Relaxed crystal structures

Nb4SnC3 (P63/mmc), relaxed in r2SCAN:
{"group": "P6_3/mmc", "cell": {"a": 3.188, "c": 24.589}, "sites": [["Nb", "4e", 0, 0, 0.1528], ["Nb", "4f", "1/3", "2/3", 0.0541], ["Sn", "2c", "1/3", "2/3", 0.25], ["C", "2a", 0, 0, 0], ["C", "4f", "1/3", "2/3", 0.6059]]}

Nb4GeC3 (P63/mmc), relaxed in r2SCAN:
{"group": "P6_3/mmc", "cell": {"a": 3.183, "c": 23.369}, "sites": [["Nb", "4e", 0, 0, 0.1609], ["Nb", "4f", "1/3", "2/3", 0.0569], ["Ge", "2c", "1/3", "2/3", 0.25], ["C", "2a", 0, 0, 0], ["C", "4f", "1/3", "2/3", 0.6114]]}

Nb4InC3 (P63/mmc), relaxed in r2SCAN:
{"group": "P6_3/mmc", "cell": {"a": 3.163, "c": 24.953}, "sites": [["Nb", "4e", 0, 0, 0.1518], ["Nb", "4f", "1/3", "2/3", 0.0535], ["In", "2c", "1/3", "2/3", 0.25], ["C", "2a", 0, 0, 0], ["C", "4f", "1/3", "2/3", 0.6052]]}

Nb4SnC3 (P63/mmc), relaxed in PBEsol:
{"group": "P6_3/mmc", "cell": {"a": 3.163, "c": 24.436}, "sites": [["Nb", "4e", 0, 0, 0.1528], ["Nb", "4f", "1/3", "2/3", 0.0539], ["Sn", "2c", "1/3", "2/3", 0.25], ["C", "2a", 0, 0, 0], ["C", "4f", "1/3", "2/3", 0.6059]]}
